Relaxed point defects in PtMgCdO4 (Imma)

Each is one defect in a periodic cell, named by the atoms that it adds and removes. Nearby atoms may have rearranged, and its site needn't be the most stable one. Unless it was free, the lattice is the bulk crystal's, which may come from another functional.

One O vacancy (Cd12Mg12O47Pt12, charge +2), loosely relaxed in r2SCAN:
83
Lattice="6.1005 0 8.84 6.1005 0 -8.84 3.0503 9.4683 4.42" pbc="T T T"
Cd 6.085 1.615 -5.695
O 7.862 4.724 -4.531
O 7.881 1.58 -4.357
Pt 9.144 6.317 -4.427
O 4.327 1.58 -4.333
Cd 6.099 4.721 -3.135
O 3.048 0.234 -2.395
O 9.164 0.212 -2.439
O 9.159 2.925 -2.404
O 9.182 6.543 -2.408
O 9.125 9.277 -2.39
Mg 4.582 1.571 -2.223
Mg 7.618 1.586 -2.239
Mg 7.626 7.884 -2.192
Mg 10.646 7.949 -2.226
O 6.118 0.215 -2.051
O 6.102 2.92 -2.034
O 6.105 6.523 -2.023
Cd 9.124 4.734 -1.291
O 1.27 1.607 -0.053
O 4.834 1.554 -0.117
O 7.409 1.566 -0.135
O 10.906 1.619 -0.07
O 7.39 7.885 -0.098
O 10.914 7.903 -0.121
Pt 12.189 0.02 0.008
Pt 6.113 3.145 -0.011
Pt 12.198 3.198 0.046
Pt 6.1 6.309 -0.001
Pt 6.091 9.46 0.004
O 4.813 4.724 0.099
O 7.399 4.733 0.096
O 10.913 4.792 0.151
Cd 3.101 1.542 1.235
Cd 9.106 1.518 1.272
Cd 9.115 7.885 1.263
O 6.103 3.38 2.009
O 6.102 6.097 2.025
O 12.201 3.518 2.077
Mg 10.512 4.548 2.209
Mg 1.685 4.561 2.213
Mg 4.604 4.737 2.206
Mg 7.6 4.73 2.209
O 3.151 3.32 2.395
O 9.049 3.306 2.412
O 2.95 6.089 2.389
O 9.25 6.07 2.385
Cd 6.124 1.578 3.111
Cd 6.101 7.904 3.135
Cd 12.206 8.034 3.24
O 7.845 4.742 4.33
O 10.45 4.713 4.305
O 4.352 4.754 4.328
Pt 3.067 0.003 4.39
Pt 3.082 3.145 4.419
Pt 9.125 3.142 4.44
Pt 9.159 6.292 4.408
Pt 9.172 9.456 4.388
O 4.369 1.571 4.514
O 7.838 1.569 4.54
O 10.464 7.85 4.494
O 4.334 7.905 4.507
O 7.87 7.875 4.494
O 13.95 7.886 4.511
Cd 6.103 4.705 5.681
O 9.125 6.526 6.424
O 9.186 9.243 6.411
O 9.147 2.933 6.457
Mg 4.589 1.594 6.634
Mg 7.666 7.933 6.603
Mg 10.68 7.869 6.638
Mg 7.629 1.579 6.652
O 6.093 0.244 6.832
O 6.102 6.558 6.833
O 6.113 9.234 6.798
O 12.199 9.214 6.824
O 6.106 2.955 6.879
Cd 9.18 4.737 7.564
O 7.409 7.894 8.723
O 10.902 7.88 8.745
Pt 6.103 6.337 8.789
O 7.387 4.79 9
Cd 9.195 7.918 10.127

One O vacancy (Cd12Mg12O47Pt12, charge +1, atomic moments summing to 0.8 μB), loosely relaxed in r2SCAN:
83
Lattice="6.1005 0 8.84 6.1005 0 -8.84 3.0503 9.4683 4.42" pbc="T T T"
Cd 6.094 1.6 -5.706
O 7.853 4.738 -4.536
O 4.336 1.578 -4.334
O 7.866 1.595 -4.344
Cd 6.101 4.719 -3.134
O 3.047 0.234 -2.395
O 9.162 0.202 -2.412
O 9.155 2.934 -2.396
O 9.158 6.547 -2.41
O 9.128 9.261 -2.401
Mg 4.58 1.576 -2.219
Mg 7.627 1.576 -2.227
Mg 10.682 1.591 -2.196
Mg 7.617 7.887 -2.223
Mg 10.667 7.915 -2.203
O 6.11 0.221 -2.049
O 6.104 2.92 -2.031
O 6.104 6.524 -2.027
Cd 9.167 4.745 -1.278
O 1.275 1.598 -0.053
O 4.832 1.554 -0.105
O 7.407 1.572 -0.124
O 10.902 1.615 -0.072
O 7.39 7.886 -0.104
O 10.907 7.93 -0.08
Pt 12.181 0.014 -0.005
Pt 6.109 3.148 -0.01
Pt 12.197 3.194 0.044
Pt 6.102 6.307 -0.005
O 4.807 4.726 0.093
O 7.402 4.731 0.088
Pt 12.206 6.37 0.093
O 10.909 4.785 0.175
Cd 3.089 1.547 1.249
Cd 9.119 1.525 1.264
Cd 9.117 7.891 1.264
O 6.103 3.378 2.011
O 6.104 6.096 2.022
O 12.202 3.5 2.081
Mg 1.663 4.596 2.202
Mg 10.537 4.583 2.198
Mg 4.601 4.738 2.211
Mg 7.605 4.73 2.211
O 3.136 3.333 2.4
O 9.068 3.316 2.408
O 2.983 6.09 2.389
O 9.219 6.072 2.384
Cd 12.205 7.801 2.991
Cd 6.114 1.567 3.114
Cd 6.1 7.902 3.142
O 7.848 4.736 4.334
O 10.457 4.72 4.301
O 4.354 4.753 4.335
Pt 3.065 0.024 4.411
Pt 9.134 3.146 4.433
Pt 3.071 3.159 4.424
Pt 3.045 6.323 4.412
Pt 9.162 6.297 4.408
O 10.487 7.851 4.444
Pt 9.178 9.452 4.386
O 4.371 1.593 4.522
O 7.843 1.574 4.532
O 4.329 7.907 4.504
O 7.876 7.879 4.493
O 13.923 7.881 4.456
Cd 6.104 4.736 5.72
O 9.149 6.531 6.423
O 9.18 9.231 6.411
O 9.153 2.94 6.455
Mg 7.643 7.901 6.629
Mg 10.687 7.872 6.611
Mg 7.628 1.589 6.652
O 6.1 0.25 6.823
O 6.102 6.558 6.822
O 6.111 9.243 6.813
O 12.198 9.222 6.824
O 6.104 2.955 6.876
Cd 9.139 4.746 7.575
O 10.906 7.881 8.74
O 7.414 7.924 8.763
Pt 12.194 9.463 8.842
O 7.395 4.78 9.02
Cd 9.191 7.921 10.125

One Mg vacancy (Cd12Mg11O48Pt12, charge -2), loosely relaxed in r2SCAN:
83
Lattice="6.1005 0 8.84 6.1005 0 -8.84 3.0503 9.4683 4.42" pbc="T T T"
Cd 6.129 1.581 -5.679
O 7.954 1.581 -4.503
O 7.87 4.736 -4.539
Pt 3.061 0.005 -4.42
O 4.358 1.58 -4.328
Cd 6.172 4.705 -3.123
O 9.339 0.128 -2.499
O 9.338 3.033 -2.497
O 3.025 0.245 -2.408
O 9.143 6.547 -2.405
O 9.141 9.245 -2.4
Mg 4.616 1.581 -2.197
Mg 10.634 1.581 -2.229
Mg 7.626 7.898 -2.213
O 6.108 6.547 -2.02
O 5.913 0.129 -1.928
O 5.91 3.035 -1.927
Cd 9.081 4.704 -1.303
O 1.288 1.58 -0.09
O 10.89 1.58 -0.097
O 7.42 7.899 -0.09
O 10.921 7.893 -0.118
Pt 6.057 0 0.044
Pt 12.189 0.009 -0.004
O 4.766 1.581 -0.035
Pt 6.058 3.161 0.044
Pt 12.19 3.151 -0.003
Pt 6.108 6.327 0.01
O 7.297 1.581 0.078
O 7.381 4.735 0.113
O 10.883 4.729 0.083
O 4.788 4.786 0.122
Cd 3.012 1.58 1.32
Cd 9.122 1.581 1.253
Cd 9.22 7.926 1.297
O 12.191 3.386 2.021
O 6.109 6.113 2.03
O 12.194 6.083 2.015
O 6.107 3.425 2.091
Mg 7.629 4.744 2.222
Mg 10.676 4.733 2.207
Mg 4.576 4.76 2.208
O 3.046 3.425 2.325
O 9.162 3.386 2.393
O 3.042 6.112 2.385
O 9.159 6.084 2.399
Cd 6.139 1.58 3.095
Cd 6.144 7.927 3.135
Cd 12.132 7.925 3.117
O 7.86 4.727 4.34
O 10.471 4.73 4.331
O 4.363 4.785 4.294
Pt 3.092 0.001 4.368
Pt 3.09 3.161 4.372
Pt 9.162 3.155 4.418
Pt 3.045 6.327 4.406
Pt 9.159 6.302 4.429
O 4.385 1.581 4.451
O 7.866 1.58 4.504
O 7.838 7.843 4.541
O 4.34 7.904 4.494
O 10.432 7.896 4.532
O 13.933 7.9 4.504
Cd 6.057 4.703 5.699
O 9.126 2.916 6.431
O 9.159 6.517 6.45
O 9.155 9.205 6.51
Mg 7.625 1.58 6.627
Mg 4.573 7.886 6.612
Mg 7.626 7.869 6.627
Mg 10.678 7.887 6.642
O 6.096 9.205 6.744
O 6.125 0.245 6.823
O 6.125 2.917 6.823
O 6.092 6.517 6.805
O 12.211 9.245 6.814
Cd 9.196 4.702 7.555
O 7.413 7.844 8.713
Pt 6.097 6.301 8.826
O 10.91 7.903 8.76
O 7.391 4.725 8.913
Cd 9.106 7.926 10.119
Mg 7.623 4.743 11.031

One Cd vacancy (Cd11Mg12O48Pt12, charge -2), loosely relaxed in r2SCAN:
83
Lattice="6.1005 0 8.84 6.1005 0 -8.84 3.0503 9.4683 4.42" pbc="T T T"
O 7.857 4.734 -4.489
Pt 9.156 3.154 -4.381
O 4.31 1.579 -4.348
O 7.881 1.576 -4.298
Cd 6.09 4.719 -3.137
O 3.04 0.23 -2.409
O 9.16 6.57 -2.398
O 9.179 9.323 -2.446
O 9.158 0.224 -2.342
O 9.158 2.933 -2.342
Mg 4.575 1.578 -2.211
Mg 7.63 1.578 -2.203
Mg 7.655 7.96 -2.2
O 6.111 0.23 -2.014
O 6.111 2.926 -2.013
O 6.127 6.54 -2.027
Cd 9.138 4.761 -1.278
O 1.27 1.579 -0.125
O 4.843 1.579 -0.074
O 7.431 1.579 -0.069
O 10.897 1.577 -0.144
O 7.386 7.9 -0.084
O 10.908 7.891 -0.069
Pt 6.114 0.02 0.007
Pt 6.113 3.138 0.007
Pt 6.1 6.312 -0.002
Pt 12.212 9.467 0.037
O 4.812 4.726 0.081
O 10.895 4.747 0.092
O 7.416 4.762 0.108
Cd 9.257 1.578 1.329
Cd 9.14 7.905 1.283
O 12.23 3.302 1.974
O 6.118 3.396 2.026
O 6.073 6.085 2.024
O 12.21 6.055 2.022
Cd 1.528 1.578 2.208
Mg 1.524 4.694 2.208
Mg 4.544 4.666 2.197
Mg 7.625 4.748 2.208
Mg 10.706 4.665 2.22
O 3.02 3.303 2.443
O 9.132 3.395 2.39
O 3.039 6.056 2.395
O 9.178 6.085 2.393
Cd 5.993 1.578 3.087
Cd 6.109 7.905 3.134
Cd 12.188 7.864 3.141
O 4.355 4.747 4.325
O 10.436 4.725 4.335
O 7.836 4.762 4.309
Pt 9.138 0.023 4.41
Pt 9.136 3.134 4.409
Pt 3.049 6.311 4.418
Pt 9.151 6.314 4.418
O 7.818 1.578 4.486
O 4.34 7.892 4.487
O 7.863 7.9 4.501
O 10.467 7.864 4.528
O 13.945 7.877 4.513
O 4.352 1.579 4.559
Cd 6.113 4.761 5.694
O 9.14 2.926 6.431
O 9.123 6.54 6.443
O 9.168 9.229 6.446
Mg 4.575 1.579 6.628
Mg 7.621 1.578 6.619
Mg 4.574 7.932 6.629
Mg 10.676 7.878 6.629
Mg 7.595 7.959 6.617
O 6.093 0.224 6.759
O 6.093 2.933 6.758
O 6.089 6.57 6.814
O 12.183 9.23 6.811
O 6.07 9.322 6.862
Cd 9.159 4.72 7.553
O 7.407 7.876 8.744
O 10.886 7.864 8.729
Pt 6.091 0.001 8.799
Pt 6.088 3.154 8.799
Pt 6.1 6.313 8.837
O 7.391 4.732 8.907
Cd 9.163 7.864 10.115

One Cd vacancy (Cd11Mg12O48Pt12, charge -1, atomic moments summing to 0.9 μB), loosely relaxed in r2SCAN:
83
Lattice="6.1005 0 8.84 6.1005 0 -8.84 3.0503 9.4683 4.42" pbc="T T T"
O 7.859 4.732 -4.487
Pt 9.16 0.005 -4.382
O 4.308 1.578 -4.363
Pt 9.158 3.151 -4.381
O 7.876 1.577 -4.304
Cd 6.085 4.723 -3.133
O 9.189 9.327 -2.457
O 3.043 0.228 -2.414
O 9.157 0.22 -2.356
O 9.157 2.936 -2.355
O 9.158 6.575 -2.404
Mg 4.575 1.578 -2.212
Mg 7.622 1.578 -2.204
Mg 7.643 7.952 -2.202
O 6.107 0.228 -2.008
O 6.107 2.929 -2.008
O 6.123 6.541 -2.026
Cd 9.128 4.764 -1.276
O 1.272 1.578 -0.118
O 4.84 1.578 -0.06
O 7.423 1.579 -0.071
O 10.895 1.578 -0.14
O 7.392 7.898 -0.09
O 10.91 7.894 -0.067
Pt 6.103 0.023 0.01
Pt 6.102 3.135 0.009
Pt 6.1 6.314 -0.001
O 4.809 4.727 0.086
O 10.894 4.746 0.088
O 7.405 4.752 0.101
Cd 9.237 1.578 1.32
Cd 9.135 7.902 1.287
O 12.24 3.299 1.962
O 6.117 3.391 2.023
O 12.208 6.049 2.015
O 6.076 6.084 2.023
Cd 1.527 1.578 2.209
Mg 1.525 4.705 2.208
Mg 4.557 4.673 2.2
Mg 7.625 4.748 2.208
Mg 10.693 4.673 2.217
O 9.133 3.391 2.393
O 3.042 6.05 2.401
O 9.174 6.084 2.394
O 3.011 3.298 2.454
Cd 6.014 1.579 3.096
Cd 6.115 7.901 3.13
Cd 12.179 7.86 3.144
O 4.354 4.745 4.329
O 10.442 4.727 4.33
O 7.843 4.752 4.315
Pt 9.148 0.019 4.409
Pt 9.147 3.138 4.409
Pt 3.05 6.313 4.418
Pt 9.15 6.311 4.419
O 7.829 1.578 4.488
O 4.341 7.894 4.484
O 7.86 7.898 4.506
O 10.456 7.874 4.522
O 13.944 7.879 4.508
O 4.356 1.579 4.556
Cd 6.121 4.765 5.692
O 9.143 2.928 6.426
O 9.127 6.541 6.443
O 9.167 9.234 6.444
Mg 4.575 1.578 6.628
Mg 7.628 1.578 6.621
Mg 4.574 7.92 6.629
Mg 10.676 7.877 6.629
Mg 7.608 7.952 6.62
O 6.093 0.221 6.771
O 6.093 2.937 6.771
O 6.092 6.576 6.821
O 12.184 9.235 6.814
O 6.062 9.325 6.874
Cd 9.166 4.723 7.549
O 7.405 7.879 8.749
O 10.893 7.874 8.735
Pt 6.089 0.002 8.797
Pt 6.088 3.154 8.796
Pt 6.101 6.312 8.837
O 7.392 4.73 8.904
Cd 9.171 7.86 10.113

One Pt vacancy (Cd12Mg12O48Pt11, charge -4), loosely relaxed in r2SCAN:
83
Lattice="6.1005 0 8.84 6.1005 0 -8.84 3.0503 9.4683 4.42" pbc="T T T"
Cd 6.103 1.497 -5.982
O 7.764 4.714 -4.552
Pt 9.069 3.137 -4.462
O 4.379 1.584 -4.373
O 7.792 1.554 -4.359
Pt 9.142 6.256 -4.367
Cd 6.121 4.758 -3.127
O 9.091 2.912 -2.456
O 3.059 0.23 -2.399
O 9.14 0.219 -2.398
O 9.138 6.398 -2.352
Mg 4.577 1.574 -2.23
Mg 7.614 1.559 -2.226
Mg 7.654 7.851 -2.186
Mg 10.644 7.857 -2.183
O 6.092 0.22 -2.026
O 6.091 2.935 -2
O 6.049 6.524 -1.96
O 9.142 8.954 -1.577
Cd 9.188 4.611 -1.204
O 10.74 1.884 -0.254
O 1.387 1.786 -0.243
O 4.789 1.556 -0.09
O 7.405 1.566 -0.084
Pt 6.087 3.123 0.033
Pt 6.033 6.284 0.048
O 7.29 7.821 -0.031
O 10.998 7.841 -0.04
O 4.757 4.668 0.129
O 7.367 4.71 0.123
O 10.913 4.813 0.125
Cd 9.153 7.967 1.106
Cd 2.907 1.55 1.207
Cd 9.277 1.561 1.24
O 12.191 3.388 1.998
O 6.106 3.316 2.068
O 6.075 6.053 2.068
O 12.23 6.105 2.058
Mg 1.525 4.734 2.21
Mg 4.564 4.685 2.232
Mg 7.625 4.734 2.21
Mg 10.686 4.784 2.188
O 3.02 3.364 2.361
O 9.175 3.416 2.352
O 3.059 6.082 2.422
O 9.144 6.153 2.352
Cd 5.972 7.908 3.179
Cd 12.344 7.919 3.212
Cd 6.096 1.502 3.313
O 4.338 4.654 4.294
O 7.884 4.759 4.296
O 10.491 4.801 4.291
Pt 3.049 0.003 4.416
Pt 9.15 0.002 4.419
Pt 9.216 3.182 4.372
Pt 9.164 6.348 4.386
Pt 9.15 9.467 4.419
O 4.252 1.629 4.46
O 7.958 1.647 4.45
O 7.843 7.903 4.503
O 10.463 7.913 4.509
O 4.51 7.582 4.674
O 13.864 7.68 4.663
Cd 6.063 4.857 5.623
O 6.108 0.514 5.997
O 9.2 2.945 6.38
O 9.159 6.534 6.419
O 9.157 9.249 6.444
Mg 4.606 1.612 6.602
Mg 7.595 1.618 6.606
Mg 7.635 7.909 6.645
Mg 10.672 7.895 6.649
O 6.112 3.071 6.772
O 6.11 9.249 6.814
O 12.191 9.238 6.817
O 6.159 6.556 6.875
Cd 9.129 4.711 7.547
Pt 6.108 3.206 8.789
O 7.456 7.917 8.779
O 10.873 7.885 8.793
Pt 6.182 6.331 8.88
O 7.484 4.753 8.972
Cd 9.146 7.971 10.4

One Pt vacancy (Cd12Mg12O48Pt11, charge -3, atomic moments summing to 0.9 μB), loosely relaxed in r2SCAN:
83
Lattice="6.1005 0 8.84 6.1005 0 -8.84 3.0503 9.4683 4.42" pbc="T T T"
Cd 6.102 1.506 -5.942
Pt 9.079 3.145 -4.455
O 7.784 4.73 -4.538
Pt 9.15 -0.001 -4.419
O 4.375 1.585 -4.37
O 7.807 1.561 -4.356
Pt 9.139 6.277 -4.371
Cd 6.109 4.752 -3.124
O 3.058 0.234 -2.398
O 9.142 0.226 -2.396
O 9.1 2.918 -2.445
O 9.14 6.418 -2.359
Mg 4.58 1.576 -2.23
Mg 7.614 1.564 -2.223
Mg 7.643 7.851 -2.174
Mg 10.649 7.859 -2.177
O 6.095 0.221 -2.025
O 6.094 2.935 -1.999
O 6.051 6.522 -1.961
O 9.142 8.967 -1.642
Cd 9.169 4.632 -1.212
O 1.413 1.834 -0.231
O 10.753 1.895 -0.234
O 4.79 1.558 -0.089
O 7.403 1.567 -0.083
Pt 6.087 3.128 0.032
Pt 6.036 6.285 0.047
O 7.298 7.826 -0.031
O 10.991 7.841 -0.044
O 4.758 4.673 0.129
O 7.368 4.712 0.123
O 10.919 4.787 0.112
Cd 9.152 7.96 1.126
Cd 2.947 1.553 1.236
Cd 9.246 1.561 1.256
O 12.196 3.381 1.994
O 12.229 6.096 2.049
O 6.102 3.323 2.066
O 6.074 6.055 2.067
Mg 1.524 4.734 2.21
Mg 4.566 4.69 2.232
Mg 7.625 4.734 2.21
Mg 10.684 4.778 2.188
O 3.021 3.372 2.37
O 9.176 3.414 2.352
O 3.054 6.087 2.425
O 9.148 6.146 2.353
Cd 6.002 7.907 3.163
Cd 12.304 7.915 3.183
Cd 6.098 1.509 3.293
O 4.332 4.68 4.307
O 7.885 4.758 4.297
O 10.489 4.797 4.291
Pt 9.15 0.002 4.419
Pt 9.213 3.181 4.372
Pt 9.163 6.348 4.385
Pt 9.149 9.465 4.418
O 4.259 1.626 4.463
O 7.95 1.643 4.451
O 7.843 7.901 4.503
O 10.464 7.912 4.51
O 13.837 7.634 4.65
O 4.496 7.574 4.653
Cd 6.082 4.836 5.631
O 6.108 0.501 6.061
O 9.198 2.947 6.381
O 9.156 6.534 6.417
O 9.155 9.248 6.443
Mg 4.601 1.609 6.596
Mg 7.607 1.617 6.593
Mg 7.636 7.905 6.642
Mg 10.669 7.893 6.65
O 6.11 3.05 6.778
O 6.108 9.243 6.817
O 12.192 9.235 6.817
O 6.15 6.551 6.865
Cd 9.139 4.717 7.543
Pt 6.111 3.191 8.789
O 7.443 7.907 8.775
O 10.877 7.884 8.79
Pt 6.171 6.323 8.875
O 7.465 4.737 8.957
Cd 9.148 7.962 10.361

One interstitial O atom (Cd12Mg12O49Pt12, charge -2), loosely relaxed in r2SCAN:
85
Lattice="6.1005 0 8.84 6.1005 0 -8.84 3.0503 9.4683 4.42" pbc="T T T"
Pt 6.1 0.012 -8.809
Cd 5.998 1.598 -5.672
O 7.844 4.769 -4.484
O 7.835 1.598 -4.367
Pt 9.125 3.184 -4.422
Pt 9.154 6.338 -4.387
O 4.297 1.576 -4.27
Cd 5.989 4.909 -3.203
O 9.108 0.247 -2.469
O 9.139 2.96 -2.396
O 9.229 6.554 -2.364
O 9.227 9.264 -2.365
O 3.014 0.235 -2.272
Mg 4.515 1.647 -2.195
Mg 10.631 1.574 -2.2
Mg 7.589 1.675 -2.242
O 6.009 3.073 -2.069
Mg 7.717 7.909 -2.094
O 6.109 0.349 -2.042
O 6.238 6.562 -1.853
Cd 9.048 4.751 -1.252
O 4.639 1.693 -0.154
O 1.275 1.605 -0.081
O 10.893 1.58 -0.066
O 7.294 1.876 -0.146
O 10.91 7.909 -0.118
Pt 6.199 0.203 -0.002
Pt 12.175 3.162 -0.002
Pt 5.956 3.288 -0.032
O 10.886 4.75 0.052
Pt 6.104 6.378 0.113
O 7.467 7.909 0.072
Pt 6.102 9.439 0.112
O 7.348 4.772 0.151
O 4.69 4.903 0.154
Cd 9.04 1.439 1.216
Cd 3.015 1.622 1.301
Cd 9.26 7.909 1.438
O 5.981 3.414 1.997
O 12.189 3.388 2.022
O 12.158 6.101 1.95
O 6.063 6.112 2.149
Mg 7.565 4.701 2.225
Mg 10.637 4.672 2.176
Mg 4.523 4.797 2.242
Mg 13.68 4.774 2.221
O 9.059 3.274 2.35
O 2.999 3.431 2.408
O 9.159 5.999 2.377
O 2.99 6.126 2.435
Cd 6.092 1.612 3.116
Cd 12.193 7.906 3.144
Cd 6.261 7.908 3.267
O 10.345 4.471 4.27
O 4.324 4.743 4.34
O 7.693 4.658 4.264
Pt 3.053 0.026 4.377
Pt 9.006 3.06 4.385
Pt 9.253 6.15 4.417
O 4.333 1.611 4.495
O 4.368 7.91 4.52
O 8.14 7.909 4.471
O 7.74 1.446 4.574
O 11.105 6.719 4.649
O 13.98 7.908 4.573
O 11.104 9.098 4.644
Cd 6.067 4.728 5.72
O 9.032 2.934 6.415
O 9.245 6.527 6.427
Mg 10.863 7.904 6.381
O 9.245 9.286 6.426
Mg 4.645 7.909 6.61
Mg 7.746 7.908 6.577
Mg 7.573 1.551 6.661
O 6.05 2.919 6.827
O 6.178 6.573 6.758
O 6.176 9.245 6.758
O 6.041 0.221 6.854
O 12.335 9.253 6.985
Cd 9.141 4.734 7.538
O 7.406 7.909 8.719
Pt 6.104 6.324 8.797
O 10.909 7.908 8.809
O 7.383 4.737 8.915
Cd 9.149 7.907 10.121

One interstitial O atom (Cd12Mg12O49Pt12, charge -1, atomic moments summing to 0.9 μB), loosely relaxed in r2SCAN:
85
Lattice="6.1005 0 8.84 6.1005 0 -8.84 3.0503 9.4683 4.42" pbc="T T T"
Pt 6.097 0.013 -8.818
Cd 6.02 1.595 -5.683
O 7.832 4.771 -4.494
O 7.835 1.599 -4.361
Pt 9.122 3.188 -4.422
Pt 9.149 6.335 -4.397
O 4.31 1.584 -4.276
Cd 6.016 4.884 -3.178
O 9.111 0.261 -2.457
O 9.135 2.961 -2.4
O 9.206 6.555 -2.375
O 9.206 9.261 -2.376
O 3.022 0.238 -2.3
Mg 4.528 1.637 -2.19
Mg 10.639 1.587 -2.208
Mg 7.59 1.668 -2.245
Mg 7.7 7.908 -2.12
O 6.11 0.326 -2.026
O 6.029 3.049 -2.048
O 6.208 6.561 -1.885
Cd 9.071 4.752 -1.262
O 1.273 1.602 -0.084
O 10.883 1.578 -0.075
O 4.683 1.659 -0.13
O 7.332 1.813 -0.131
O 10.904 7.908 -0.112
Pt 6.174 0.17 0.006
Pt 12.172 3.161 -0.004
Pt 5.996 3.259 -0.013
O 7.448 7.909 0.042
O 10.886 4.749 0.058
O 7.361 4.764 0.145
O 4.725 4.855 0.139
Pt 6.106 6.361 0.09
Pt 6.104 9.455 0.089
Cd 9.067 1.465 1.241
Cd 3.013 1.615 1.298
Cd 9.238 7.908 1.405
O 6.012 3.41 2.011
O 12.185 3.386 2.019
O 12.162 6.087 1.962
O 6.073 6.11 2.121
Mg 7.578 4.712 2.231
Mg 10.641 4.68 2.174
Mg 4.532 4.786 2.238
Mg 13.689 4.76 2.212
O 9.079 3.3 2.372
O 3.009 3.423 2.404
O 9.161 6.022 2.394
O 2.997 6.121 2.423
Cd 6.085 1.612 3.134
Cd 12.284 7.908 3.07
Cd 6.221 7.908 3.24
O 10.383 4.536 4.288
O 4.323 4.746 4.336
O 7.735 4.692 4.29
Pt 3.046 0.023 4.385
Pt 9.047 3.091 4.407
Pt 9.228 6.179 4.427
O 4.325 1.613 4.496
O 4.359 7.908 4.515
O 8.087 7.909 4.484
O 7.776 1.494 4.559
O 11.025 6.865 4.636
O 13.972 7.908 4.559
O 11.023 8.952 4.632
Cd 6.063 4.734 5.718
O 9.063 2.937 6.431
O 9.221 6.532 6.44
O 9.222 9.284 6.438
Mg 10.807 7.907 6.509
Mg 4.626 7.908 6.613
Mg 7.711 7.908 6.595
Mg 7.582 1.562 6.657
O 6.048 0.227 6.843
O 6.06 2.925 6.822
O 6.157 6.57 6.772
O 6.157 9.246 6.772
O 12.308 9.255 6.953
Cd 9.135 4.736 7.555
O 7.401 7.909 8.729
Pt 6.098 6.325 8.805
O 10.912 7.908 8.786
O 7.376 4.735 8.916
Cd 9.158 7.908 10.118

One interstitial Mg atom (Cd12Mg13O48Pt12, charge +2), loosely relaxed in r2SCAN:
85
Lattice="6.1005 0 8.84 6.1005 0 -8.84 3.0503 9.4683 4.42" pbc="T T T"
Cd 5.847 1.574 -5.55
O 7.829 4.707 -4.547
O 7.829 1.572 -4.41
Pt 9.115 6.299 -4.447
O 4.354 1.572 -4.106
Cd 6.129 4.739 -3.087
O 9.134 0.217 -2.451
O 9.134 2.926 -2.452
O 9.18 9.346 -2.479
O 9.128 6.568 -2.429
O 3.071 0.189 -2.302
Mg 7.627 1.571 -2.202
Mg 7.626 7.914 -2.213
O 6.115 0.22 -1.961
Mg 4.558 1.572 -2.022
O 6.116 2.925 -1.96
O 6.121 6.567 -1.992
Cd 9.118 4.742 -1.331
O 1.215 1.572 -0.279
O 10.907 1.571 -0.338
O 7.435 7.885 -0.071
O 10.879 7.902 -0.127
O 7.418 1.572 0.016
Pt 6.102 3.146 0.043
Pt 6.137 6.3 0.026
Pt 12.167 6.312 -0.027
O 4.789 1.571 0.105
O 4.83 4.734 0.115
O 7.418 4.705 0.129
O 10.868 4.726 0.066
Pt 6.148 9.451 0.118
Cd 9.456 1.573 1.136
Cd 9.18 7.875 1.333
Cd 1.954 1.567 1.664
O 12.229 3.267 1.94
O 12.18 6.044 1.991
O 5.995 3.22 2.091
O 6.119 6.028 2.051
Mg 4.586 1.58 2.227
Mg 4.574 4.74 2.211
Mg 7.638 4.724 2.246
Mg 10.676 4.699 2.207
O 3.15 3.221 2.338
O 3.028 6.026 2.368
O 9.172 6.046 2.426
O 9.123 3.27 2.465
Cd 7.24 1.569 2.703
Cd 12.168 7.869 3.089
Cd 6.114 7.828 3.184
O 4.354 1.571 4.326
O 4.315 4.731 4.305
O 10.484 4.727 4.349
Pt 3.041 3.146 4.385
O 7.904 4.724 4.359
Pt 9.186 6.313 4.445
Pt 9.197 3.161 4.537
O 4.299 7.886 4.475
O 7.88 7.878 4.535
O 10.469 7.905 4.549
O 13.918 7.886 4.486
Pt 9.154 9.464 4.462
O 7.936 1.572 4.672
Cd 6.089 4.789 5.647
Mg 4.593 1.571 6.432
O 9.171 2.954 6.537
O 9.168 6.582 6.47
O 9.048 9.386 6.51
Mg 7.624 1.572 6.616
Mg 4.561 7.889 6.593
Mg 7.624 7.873 6.631
O 6.082 0.186 6.707
O 6.082 2.957 6.706
Mg 10.686 7.886 6.666
O 6.078 6.584 6.788
O 6.2 9.387 6.761
O 12.173 9.343 6.885
Cd 9.163 4.782 7.604
Pt 6.058 3.165 8.705
O 7.365 7.881 8.726
O 10.955 7.888 8.78
Pt 6.088 9.466 8.807
O 7.35 4.725 8.895
Cd 9.139 7.822 10.068
Mg 7.611 4.72 11.012
Pt 9.109 9.445 13.126
